Relaxed structures: HfRh6Sn

In HfRh6Sn, one Sn atom in 4 was replaced by Pb or Bi. All runs used one cell of 32 atoms, in which the atoms and the lattice relaxed.

HfRh6Sn (P4/mmm), relaxed in r2SCAN:
{"group": "P4/mmm", "cell": {"a": 3.925, "c": 7.829}, "sites": [["Hf", "1a", 0, 0, 0], ["Rh", "1c", 0.5, 0.5, 0], ["Rh", "1d", 0.5, 0.5, 0.5], ["Rh", "4i", 0, 0.5, 0.2493], ["Sn", "1b", 0, 0, 0.5]]}

HfRh6Sn (P4/mmm), relaxed in r2SCAN+SOC:
{"group": "P4/mmm", "cell": {"a": 3.925, "c": 7.828}, "sites": [["Hf", "1a", 0, 0, 0], ["Rh", "1c", 0.5, 0.5, 0], ["Rh", "1d", 0.5, 0.5, 0.5], ["Rh", "4i", 0, 0.5, 0.2492], ["Sn", "1b", 0, 0, 0.5]]}

HfRh6Sn (P4/mmm), relaxed in HSE06:
{"group": "P4/mmm", "cell": {"a": 3.912, "c": 7.795}, "sites": [["Hf", "1a", 0, 0, 0], ["Rh", "1c", 0.5, 0.5, 0], ["Rh", "1d", 0.5, 0.5, 0.5], ["Rh", "4i", 0, 0.5, 0.2501], ["Sn", "1b", 0, 0, 0.5]]}

HfRh6Sn (P4/mmm), relaxed in HSEsol:
{"group": "P4/mmm", "cell": {"a": 3.88, "c": 7.733}, "sites": [["Hf", "1a", 0, 0, 0], ["Rh", "1c", 0.5, 0.5, 0], ["Rh", "1d", 0.5, 0.5, 0.5], ["Rh", "4i", 0, 0.5, 0.2501], ["Sn", "1b", 0, 0, 0.5]]}

Pb substituting for Sn in HfRh6Sn (P4/mmm), 1 in 4, relaxed in r2SCAN:
{"group": "I4/mmm", "cell": {"a": 7.861, "c": 15.713}, "sites": [["Hf", "4d", 0, 0.5, 0.25], ["Hf", "4e", 0, 0, 0.2497], ["Pb", "2a", 0, 0, 0], ["Rh", "8f", 0.25, 0.25, 0.25], ["Rh", "8h", 0.2467, 0.2467, 0.5], ["Rh", "16n", 0, 0.2494, 0.3742], ["Rh", "16n", 0, 0.2527, 0.1266], ["Sn", "2b", 0, 0, 0.5], ["Sn", "4c", 0, 0.5, 0]]}

Pb substituting for Sn in HfRh6Sn (P4/mmm), 1 in 4, relaxed in PBEsol:
{"group": "I4/mmm", "cell": {"a": 7.82, "c": 15.624}, "sites": [["Hf", "4d", 0, 0.5, 0.25], ["Hf", "4e", 0, 0, 0.2497], ["Pb", "2a", 0, 0, 0], ["Rh", "8f", 0.25, 0.25, 0.25], ["Rh", "8h", 0.2469, 0.2469, 0.5], ["Rh", "16n", 0, 0.2495, 0.3741], ["Rh", "16n", 0, 0.2525, 0.1265], ["Sn", "2b", 0, 0, 0.5], ["Sn", "4c", 0, 0.5, 0]]}

Pb substituting for Sn in HfRh6Sn (P4/mmm), 1 in 4, relaxed in r2SCAN+SOC:
{"group": "I4/mmm", "cell": {"a": 7.859, "c": 15.712}, "sites": [["Hf", "4d", 0, 0.5, 0.25], ["Hf", "4e", 0, 0, 0.2498], ["Pb", "2a", 0, 0, 0], ["Rh", "8f", 0.25, 0.25, 0.25], ["Rh", "8h", 0.2469, 0.2469, 0.5], ["Rh", "16n", 0, 0.2495, 0.3742], ["Rh", "16n", 0, 0.2525, 0.1266], ["Sn", "2b", 0, 0, 0.5], ["Sn", "4c", 0, 0.5, 0]]}

Pb substituting for Sn in HfRh6Sn (P4/mmm), 1 in 4, relaxed in HSE06:
{"group": "I4/mmm", "cell": {"a": 7.833, "c": 15.642}, "sites": [["Hf", "4d", 0, 0.5, 0.25], ["Hf", "4e", 0, 0, 0.2498], ["Pb", "2a", 0, 0, 0], ["Rh", "8f", 0.25, 0.25, 0.25], ["Rh", "8h", 0.2469, 0.2469, 0.5], ["Rh", "16n", 0, 0.2495, 0.3746], ["Rh", "16n", 0, 0.2524, 0.1261], ["Sn", "2b", 0, 0, 0.5], ["Sn", "4c", 0, 0.5, 0]]}

Pb substituting for Sn in HfRh6Sn (P4/mmm), 1 in 4, relaxed in HSEsol:
{"group": "I4/mmm", "cell": {"a": 7.769, "c": 15.517}, "sites": [["Hf", "4d", 0, 0.5, 0.25], ["Hf", "4e", 0, 0, 0.2497], ["Pb", "2a", 0, 0, 0], ["Rh", "8f", 0.25, 0.25, 0.25], ["Rh", "8h", 0.2471, 0.2471, 0.5], ["Rh", "16n", 0, 0.2495, 0.3747], ["Rh", "16n", 0, 0.2523, 0.126], ["Sn", "2b", 0, 0, 0.5], ["Sn", "4c", 0, 0.5, 0]]}

Bi substituting for Sn in HfRh6Sn (P4/mmm), 1 in 4, relaxed in r2SCAN:
{"group": "I4/mmm", "cell": {"a": 7.866, "c": 15.708}, "sites": [["Bi", "2a", 0, 0, 0], ["Hf", "4d", 0, 0.5, 0.25], ["Hf", "4e", 0, 0, 0.2501], ["Rh", "8f", 0.25, 0.25, 0.25], ["Rh", "8h", 0.2465, 0.2465, 0.5], ["Rh", "16n", 0, 0.2496, 0.3743], ["Rh", "16n", 0, 0.2529, 0.1267], ["Sn", "2b", 0, 0, 0.5], ["Sn", "4c", 0, 0.5, 0]]}

Bi substituting for Sn in HfRh6Sn (P4/mmm), 1 in 4, relaxed in PBEsol:
{"group": "I4/mmm", "cell": {"a": 7.824, "c": 15.627}, "sites": [["Bi", "2a", 0, 0, 0], ["Hf", "4d", 0, 0.5, 0.25], ["Hf", "4e", 0, 0, 0.2501], ["Rh", "8f", 0.25, 0.25, 0.25], ["Rh", "8h", 0.2466, 0.2466, 0.5], ["Rh", "16n", 0, 0.2497, 0.3742], ["Rh", "16n", 0, 0.2528, 0.1267], ["Sn", "2b", 0, 0, 0.5], ["Sn", "4c", 0, 0.5, 0]]}

Bi substituting for Sn in HfRh6Sn (P4/mmm), 1 in 4, relaxed in r2SCAN+SOC:
{"group": "I4/mmm", "cell": {"a": 7.865, "c": 15.71}, "sites": [["Bi", "2a", 0, 0, 0], ["Hf", "4d", 0, 0.5, 0.25], ["Hf", "4e", 0, 0, 0.2502], ["Rh", "8f", 0.25, 0.25, 0.25], ["Rh", "8h", 0.2465, 0.2465, 0.5], ["Rh", "16n", 0, 0.2497, 0.3743], ["Rh", "16n", 0, 0.2528, 0.1268], ["Sn", "2b", 0, 0, 0.5], ["Sn", "4c", 0, 0.5, 0]]}

Bi substituting for Sn in HfRh6Sn (P4/mmm), 1 in 4, relaxed in HSE06:
{"group": "I4/mmm", "cell": {"a": 7.839, "c": 15.627}, "sites": [["Bi", "2a", 0, 0, 0], ["Hf", "4d", 0, 0.5, 0.25], ["Hf", "4e", 0, 0, 0.2502], ["Rh", "8f", 0.25, 0.25, 0.25], ["Rh", "8h", 0.247, 0.247, 0.5], ["Rh", "16n", 0, 0.2497, 0.3748], ["Rh", "16n", 0, 0.2524, 0.1261], ["Sn", "2b", 0, 0, 0.5], ["Sn", "4c", 0, 0.5, 0]]}

Bi substituting for Sn in HfRh6Sn (P4/mmm), 1 in 4, relaxed in HSEsol:
{"group": "I4/mmm", "cell": {"a": 7.775, "c": 15.503}, "sites": [["Bi", "2a", 0, 0, 0], ["Hf", "4d", 0, 0.5, 0.25], ["Hf", "4e", 0, 0, 0.2502], ["Rh", "8f", 0.25, 0.25, 0.25], ["Rh", "8h", 0.2472, 0.2472, 0.5], ["Rh", "16n", 0, 0.2497, 0.3748], ["Rh", "16n", 0, 0.2524, 0.126], ["Sn", "2b", 0, 0, 0.5], ["Sn", "4c", 0, 0.5, 0]]}
